Relaxed surfaces of RuRh4 (I4/m)

Miller indices refer to the conventional cell with roughly a = 6.0 Å, c = 3.8 Å. A slab's termination, or an adsorbate's site, needn't be the most stable one. Unless it was free, the lattice is the bulk crystal's, which may come from another functional.

A (121) slab (16 Rh and 4 Ru atoms), relaxed in RPBE:
20
Lattice="4.7119 0 0 2.3514 6.7984 0 0 0 21.112" pbc="T T F"
Rh 0.781 1.355 7.272
Rh 3.138 2.753 7.255
Ru 5.499 4.077 7.343
Rh 3.121 5.436 7.261
Rh 5.509 6.787 7.262
Ru 4.711 0.004 9.438
Rh 4.708 5.452 9.442
Rh 2.355 1.351 9.475
Rh 4.732 2.71 9.457
Rh 2.34 4.079 9.465
Rh 3.925 1.366 11.637
Rh 6.291 5.436 11.647
Rh 1.547 0.007 11.655
Ru 1.568 2.714 11.674
Rh 3.923 4.064 11.67
Rh 0.787 1.362 13.84
Rh 3.122 2.729 13.85
Ru 3.132 5.439 13.769
Rh 5.51 4.079 13.851
Rh 5.493 6.763 13.857

A (121) slab with CO added as an adsorbate (1 C, 1 O, 32 Rh and 8 Ru atoms), relaxed in RPBE with the first 20 atoms held:
42
Lattice="-2.3604 6.7984 0 -9.4237 0 0 0 0 21.112" pbc="T T F"
Rh -8.643 1.355 6.022
Rh -3.931 1.355 6.022
Rh -6.285 2.753 6.005
Rh -1.574 2.753 6.005
Rh -11.014 5.436 6.011
Rh -6.302 5.436 6.011
Rh -8.627 6.787 6.012
Rh -3.915 6.787 6.012
Ru -8.636 4.077 6.093
Ru -3.925 4.077 6.093
Ru -4.712 0.004 8.188
Ru 0 0.004 8.188
Rh -7.069 1.351 8.225
Rh -2.357 1.351 8.225
Rh -9.404 2.71 8.207
Rh -4.692 2.71 8.207
Rh -7.084 4.079 8.215
Rh -2.372 4.079 8.215
Rh -9.428 5.452 8.192
Rh -4.716 5.452 8.192
Rh -7.865 0.01 10.407
Rh -3.163 0.009 10.403
Rh -5.494 1.371 10.39
Rh -0.79 1.363 10.388
Ru -7.842 2.731 10.415
Ru -3.152 2.714 10.439
Rh -10.203 4.065 10.429
Rh -5.498 4.069 10.413
Rh -7.844 5.44 10.394
Rh -3.136 5.444 10.392
Ru -11.001 5.442 12.51
Rh -8.636 1.367 12.577
Rh -3.919 1.376 12.585
Rh -6.303 2.71 12.591
Rh -1.584 2.731 12.595
Rh -8.641 4.073 12.591
Rh -3.899 4.08 12.591
Rh -8.664 6.77 12.602
Rh -3.907 6.78 12.599
Ru -6.286 5.438 12.705
C -6.273 5.454 14.575
O -6.269 5.462 15.74

A (121) slab with CO added as an adsorbate (1 C, 1 O, 32 Rh and 8 Ru atoms), relaxed in RPBE with the first 20 atoms held:
42
Lattice="-2.3604 6.7984 0 -9.4237 0 0 0 0 21.112" pbc="T T F"
Rh -8.643 1.355 6.022
Rh -3.931 1.355 6.022
Rh -6.285 2.753 6.005
Rh -1.574 2.753 6.005
Rh -11.014 5.436 6.011
Rh -6.302 5.436 6.011
Rh -8.627 6.787 6.012
Rh -3.915 6.787 6.012
Ru -8.636 4.077 6.093
Ru -3.925 4.077 6.093
Ru -4.712 0.004 8.188
Ru 0 0.004 8.188
Rh -7.069 1.351 8.225
Rh -2.357 1.351 8.225
Rh -9.404 2.71 8.207
Rh -4.692 2.71 8.207
Rh -7.084 4.079 8.215
Rh -2.372 4.079 8.215
Rh -9.428 5.452 8.192
Rh -4.716 5.452 8.192
Rh -7.877 0.004 10.405
Rh -3.161 0.007 10.403
Rh -5.498 1.37 10.383
Rh -0.791 1.367 10.383
Ru -7.856 2.716 10.418
Ru -3.144 2.712 10.417
Rh -10.216 4.069 10.421
Rh -5.499 4.06 10.416
Rh -7.842 5.439 10.395
Rh -3.133 5.436 10.394
Ru -6.293 5.435 12.515
Ru -10.98 5.47 12.511
Rh -8.646 1.364 12.584
Rh -6.33 2.723 12.583
Rh -8.637 4.077 12.597
Rh -3.917 6.734 12.597
Rh -8.64 6.763 12.603
Rh -3.934 1.339 12.656
Rh -1.568 2.716 12.668
Rh -3.928 4.081 12.666
C -3.158 2.736 14.052
O -3.154 2.7 15.245

A (121) slab with CO added as an adsorbate (1 C, 1 O, 32 Rh and 8 Ru atoms), relaxed in RPBE with the first 20 atoms held:
42
Lattice="-2.3604 6.7984 0 -9.4237 0 0 0 0 21.112" pbc="T T F"
Rh -8.643 1.355 6.022
Rh -3.931 1.355 6.022
Rh -6.285 2.753 6.005
Rh -1.574 2.753 6.005
Rh -11.014 5.436 6.011
Rh -6.302 5.436 6.011
Rh -8.627 6.787 6.012
Rh -3.915 6.787 6.012
Ru -8.636 4.077 6.093
Ru -3.925 4.077 6.093
Ru -4.712 0.004 8.188
Ru 0 0.004 8.188
Rh -7.069 1.351 8.225
Rh -2.357 1.351 8.225
Rh -9.404 2.71 8.207
Rh -4.692 2.71 8.207
Rh -7.084 4.079 8.215
Rh -2.372 4.079 8.215
Rh -9.428 5.452 8.192
Rh -4.716 5.452 8.192
Rh -7.877 0.009 10.399
Rh -3.163 0.005 10.411
Rh -5.493 1.365 10.387
Rh -0.788 1.369 10.38
Ru -7.851 2.719 10.415
Ru -3.136 2.713 10.419
Rh -10.209 4.067 10.416
Rh -5.491 4.067 10.417
Rh -7.843 5.45 10.384
Rh -3.135 5.435 10.394
Ru -10.999 5.44 12.514
Rh -8.638 1.366 12.582
Rh -6.303 2.724 12.596
Rh -1.563 2.757 12.587
Rh -3.898 4.047 12.585
Rh -8.619 4.083 12.594
Ru -6.32 5.398 12.591
Rh -8.68 6.761 12.595
Rh -3.942 1.376 12.652
Rh -3.897 6.778 12.662
C -5.498 6.714 13.991
O -5.518 6.768 15.188
